Relaxed structures: MgCrFe2B4

In MgCrFe2B4, one B atom in 16 (3-fold site) was replaced by C or N. All runs used one cell of 32 atoms, in which the atoms and the lattice relaxed.

MgCrFe2B4 (Pmmm), spin-polarized, relaxed in r2SCAN:
{"group": "Pmmm", "cell": {"a": 2.895, "b": 2.931, "c": 8.509}, "sites": [["B", "2q", 0, 0, 0.2849], ["B", "2r", 0, 0.5, 0.3976], ["Cr", "1d", 0.5, 0, 0.5], ["Fe", "2t", 0.5, 0.5, 0.2266], ["Mg", "1a", 0, 0, 0]]}

MgCrFe2B4 (Pmmm), spin-polarized, relaxed in r2SCAN+rVV10:
{"group": "Pmmm", "cell": {"a": 2.888, "b": 2.927, "c": 8.49}, "sites": [["B", "2q", 0, 0, 0.2844], ["B", "2r", 0, 0.5, 0.3975], ["Cr", "1d", 0.5, 0, 0.5], ["Fe", "2t", 0.5, 0.5, 0.226], ["Mg", "1a", 0, 0, 0]]}

MgCrFe2B4 (Pmmm), spin-polarized, relaxed in HSEsol:
{"group": "Pmmm", "cell": {"a": 2.895, "b": 2.909, "c": 8.464}, "sites": [["B", "2q", 0, 0, 0.2848], ["B", "2r", 0, 0.5, 0.398], ["Cr", "1d", 0.5, 0, 0.5], ["Fe", "2t", 0.5, 0.5, 0.2259], ["Mg", "1a", 0, 0, 0]]}

C substituting for B (3-fold site) in MgCrFe2B4 (Pmmm), 1 in 16, spin-polarized, relaxed in r2SCAN (doubtful):
{"group": "Fmm2", "cell": {"a": 5.854, "b": 11.955, "c": 16.808}, "sites": [["B", "4a", 0, 0, 0.4489], ["B", "4a", 0, 0, 0.551], ["B", "4a", 0, 0, 0.9521], ["B", "8b", 0.25, 0.25, 0.1074], ["B", "8b", 0.25, 0.25, 0.3925], ["B", "8c", 0, 0.2492, 0.5508], ["B", "8c", 0, 0.2499, 0.9489], ["B", "8d", 0.2449, 0, 0.1051], ["B", "8d", 0.2489, 0, 0.8936], ["C", "4a", 0, 0, 0.0504], ["Cr", "16e", 0.2496, 0.1257, 0.5001], ["Fe", "8c", 0, 0.1244, 0.8641], ["Fe", "8c", 0, 0.1249, 0.1362], ["Fe", "8c", 0, 0.1249, 0.3632], ["Fe", "8c", 0, 0.1249, 0.6366], ["Mg", "8b", 0.25, 0.25, 0.2501], ["Mg", "8d", 0.2497, 0, 0.7499]]}

C substituting for B (3-fold site) in MgCrFe2B4 (Pmmm), 1 in 16, spin-polarized, relaxed in PBEsol:
{"group": "Fmm2", "cell": {"a": 5.802, "b": 11.436, "c": 17.074}, "sites": [["B", "4a", 0, 0, 0.0508], ["B", "4a", 0, 0, 0.5479], ["B", "4a", 0, 0, 0.9493], ["B", "8b", 0.25, 0.25, 0.1076], ["B", "8b", 0.25, 0.25, 0.3924], ["B", "8c", 0, 0.2489, 0.9494], ["B", "8c", 0, 0.2499, 0.0508], ["B", "8d", 0.2465, 0, 0.3945], ["B", "8d", 0.249, 0, 0.6068], ["C", "4a", 0, 0, 0.4489], ["Cr", "16e", 0.2498, 0.1252, 0.9997], ["Fe", "8c", 0, 0.1241, 0.3665], ["Fe", "8c", 0, 0.1244, 0.6339], ["Fe", "8c", 0, 0.1248, 0.8655], ["Fe", "8c", 0, 0.1248, 0.1346], ["Mg", "8b", 0.25, 0.25, 0.25], ["Mg", "8d", 0.2498, 0, 0.7502]]}

C substituting for B (3-fold site) in MgCrFe2B4 (Pmmm), 1 in 16, spin-polarized, relaxed in r2SCAN+rVV10 (doubtful):
{"group": "Fmm2", "cell": {"a": 5.842, "b": 11.794, "c": 16.849}, "sites": [["B", "4a", 0, 0, 0.449], ["B", "4a", 0, 0, 0.5507], ["B", "4a", 0, 0, 0.9521], ["B", "8b", 0.25, 0.25, 0.1077], ["B", "8b", 0.25, 0.25, 0.3925], ["B", "8c", 0, 0.2491, 0.5511], ["B", "8c", 0, 0.2499, 0.4488], ["B", "8d", 0.2433, 0, 0.1047], ["B", "8d", 0.249, 0, 0.8936], ["C", "4a", 0, 0, 0.05], ["Cr", "16e", 0.2493, 0.1267, 0], ["Fe", "8c", 0, 0.1241, 0.863], ["Fe", "8c", 0, 0.1243, 0.6374], ["Fe", "8c", 0, 0.1246, 0.362], ["Fe", "8c", 0, 0.125, 0.1384], ["Mg", "8b", 0.25, 0.25, 0.2502], ["Mg", "8d", 0.2494, 0, 0.7499]]}

C substituting for B (3-fold site) in MgCrFe2B4 (Pmmm), 1 in 16, spin-polarized, relaxed in HSEsol (doubtful):
{"group": "Fmm2", "cell": {"a": 5.821, "b": 11.956, "c": 16.932}, "sites": [["B", "4a", 0, 0, 0.4498], ["B", "4a", 0, 0, 0.5507], ["B", "4a", 0, 0, 0.9521], ["B", "8b", 0.25, 0.25, 0.1065], ["B", "8b", 0.25, 0.25, 0.3933], ["B", "8c", 0, 0.248, 0.5502], ["B", "8c", 0, 0.2489, 0.4492], ["B", "8d", 0.2404, 0, 0.1042], ["B", "8d", 0.2487, 0, 0.894], ["C", "4a", 0, 0, 0.048], ["Cr", "16e", 0.247, 0.1261, 0.0006], ["Fe", "8c", 0, 0.1245, 0.3604], ["Fe", "8c", 0, 0.1247, 0.6392], ["Fe", "8c", 0, 0.1252, 0.8629], ["Fe", "8c", 0, 0.1263, 0.1384], ["Mg", "8b", 0.25, 0.25, 0.2503], ["Mg", "8d", 0.2493, 0, 0.7499]]}

C substituting for B (3-fold site) in MgCrFe2B4 (Pmmm), 1 in 16, spin-polarized, relaxed in HSE06 (doubtful):
{"group": "Fmm2", "cell": {"a": 5.854, "b": 12.123, "c": 17.068}, "sites": [["B", "4a", 0, 0, 0.4502], ["B", "4a", 0, 0, 0.551], ["B", "4a", 0, 0, 0.9519], ["B", "8b", 0.25, 0.25, 0.1059], ["B", "8b", 0.25, 0.25, 0.394], ["B", "8c", 0, 0.2484, 0.55], ["B", "8c", 0, 0.2493, 0.4491], ["B", "8d", 0.2397, 0, 0.1035], ["B", "8d", 0.2488, 0, 0.895], ["C", "4a", 0, 0, 0.0479], ["Cr", "16e", 0.2475, 0.1261, 0.0007], ["Fe", "8c", 0, 0.1246, 0.3611], ["Fe", "8c", 0, 0.1251, 0.8613], ["Fe", "8c", 0, 0.1252, 0.6396], ["Fe", "8c", 0, 0.1267, 0.1387], ["Mg", "8b", 0.25, 0.25, 0.2503], ["Mg", "8d", 0.25, 0, 0.7495]]}

N substituting for B (3-fold site) in MgCrFe2B4 (Pmmm), 1 in 16, spin-polarized, relaxed in r2SCAN:
{"group": "Fmm2", "cell": {"a": 5.854, "b": 11.952, "c": 16.851}, "sites": [["B", "4a", 0, 0, 0.4494], ["B", "4a", 0, 0, 0.5507], ["B", "4a", 0, 0, 0.9562], ["B", "8b", 0.25, 0.25, 0.1074], ["B", "8b", 0.25, 0.25, 0.3911], ["B", "8c", 0, 0.2477, 0.9472], ["B", "8c", 0, 0.249, 0.051], ["B", "8d", 0.2375, 0, 0.1039], ["B", "8d", 0.2466, 0, 0.8962], ["Cr", "16e", 0.2428, 0.1341, 0.4983], ["Fe", "8c", 0, 0.1222, 0.8641], ["Fe", "8c", 0, 0.1245, 0.6362], ["Fe", "8c", 0, 0.1247, 0.3624], ["Fe", "8c", 0, 0.1273, 0.1404], ["Mg", "8b", 0.25, 0.25, 0.2502], ["Mg", "8d", 0.2495, 0, 0.7503], ["N", "4a", 0, 0, 0.0494]]}

N substituting for B (3-fold site) in MgCrFe2B4 (Pmmm), 1 in 16, spin-polarized, relaxed in PBEsol:
{"group": "Fmm2", "cell": {"a": 5.797, "b": 11.608, "c": 16.928}, "sites": [["B", "4a", 0, 0, 0.4485], ["B", "4a", 0, 0, 0.5503], ["B", "4a", 0, 0, 0.9579], ["B", "8b", 0.25, 0.25, 0.1071], ["B", "8b", 0.25, 0.25, 0.3916], ["B", "8c", 0, 0.2474, 0.0501], ["B", "8c", 0, 0.2485, 0.9486], ["B", "8d", 0.2427, 0, 0.1044], ["B", "8d", 0.2465, 0, 0.8952], ["Cr", "16e", 0.2355, 0.1298, 0.4986], ["Fe", "8c", 0, 0.1224, 0.8675], ["Fe", "8c", 0, 0.1244, 0.3642], ["Fe", "8c", 0, 0.1251, 0.6336], ["Fe", "8c", 0, 0.1261, 0.136], ["Mg", "8b", 0.25, 0.25, 0.2498], ["Mg", "8d", 0.2484, 0, 0.7503], ["N", "4a", 0, 0, 0.0518]]}

N substituting for B (3-fold site) in MgCrFe2B4 (Pmmm), 1 in 16, spin-polarized, relaxed in r2SCAN+rVV10:
{"group": "Fmm2", "cell": {"a": 5.844, "b": 11.913, "c": 16.815}, "sites": [["B", "4a", 0, 0, 0.4493], ["B", "4a", 0, 0, 0.5508], ["B", "4a", 0, 0, 0.9559], ["B", "8b", 0.25, 0.25, 0.1077], ["B", "8b", 0.25, 0.25, 0.391], ["B", "8c", 0, 0.2478, 0.9473], ["B", "8c", 0, 0.2489, 0.0511], ["B", "8d", 0.238, 0, 0.1042], ["B", "8d", 0.2467, 0, 0.8958], ["Cr", "16e", 0.2427, 0.1338, 0.4984], ["Fe", "8c", 0, 0.1223, 0.8637], ["Fe", "8c", 0, 0.1245, 0.6366], ["Fe", "8c", 0, 0.1246, 0.3621], ["Fe", "8c", 0, 0.1271, 0.1406], ["Mg", "8b", 0.25, 0.25, 0.2502], ["Mg", "8d", 0.2494, 0, 0.7503], ["N", "4a", 0, 0, 0.0492]]}

N substituting for B (3-fold site) in MgCrFe2B4 (Pmmm), 1 in 16, spin-polarized, relaxed in HSEsol (doubtful):
{"group": "Fmm2", "cell": {"a": 5.822, "b": 12.07, "c": 16.871}, "sites": [["B", "4a", 0, 0, 0.0504], ["B", "4a", 0, 0, 0.5451], ["B", "4a", 0, 0, 0.9485], ["B", "8b", 0.25, 0.25, 0.1077], ["B", "8b", 0.25, 0.25, 0.3939], ["B", "8c", 0, 0.2492, 0.5517], ["B", "8c", 0, 0.2495, 0.9499], ["B", "8d", 0.2354, 0, 0.3967], ["B", "8d", 0.2469, 0, 0.6032], ["Cr", "16e", 0.2473, 0.1302, 0.0012], ["Fe", "8c", 0, 0.1242, 0.6368], ["Fe", "8c", 0, 0.1255, 0.1405], ["Fe", "8c", 0, 0.1259, 0.8606], ["Fe", "8c", 0, 0.1279, 0.3597], ["Mg", "8b", 0.25, 0.25, 0.2497], ["Mg", "8d", 0.2496, 0, 0.7498], ["N", "4a", 0, 0, 0.4507]]}

N substituting for B (3-fold site) in MgCrFe2B4 (Pmmm), 1 in 16, spin-polarized, relaxed in HSE06 (doubtful):
{"group": "Fmm2", "cell": {"a": 5.852, "b": 12.216, "c": 16.986}, "sites": [["B", "4a", 0, 0, 0.4494], ["B", "4a", 0, 0, 0.5515], ["B", "4a", 0, 0, 0.9548], ["B", "8b", 0.25, 0.25, 0.1055], ["B", "8b", 0.25, 0.25, 0.3928], ["B", "8c", 0, 0.2489, 0.9484], ["B", "8c", 0, 0.2498, 0.5498], ["B", "8d", 0.2351, 0, 0.1029], ["B", "8d", 0.2466, 0, 0.8977], ["Cr", "16e", 0.2468, 0.1302, 0.4987], ["Fe", "8c", 0, 0.1242, 0.863], ["Fe", "8c", 0, 0.1259, 0.3593], ["Fe", "8c", 0, 0.1263, 0.6395], ["Fe", "8c", 0, 0.128, 0.1407], ["Mg", "8b", 0.25, 0.25, 0.2503], ["Mg", "8d", 0.2491, 0, 0.7502], ["N", "4a", 0, 0, 0.0493]]}
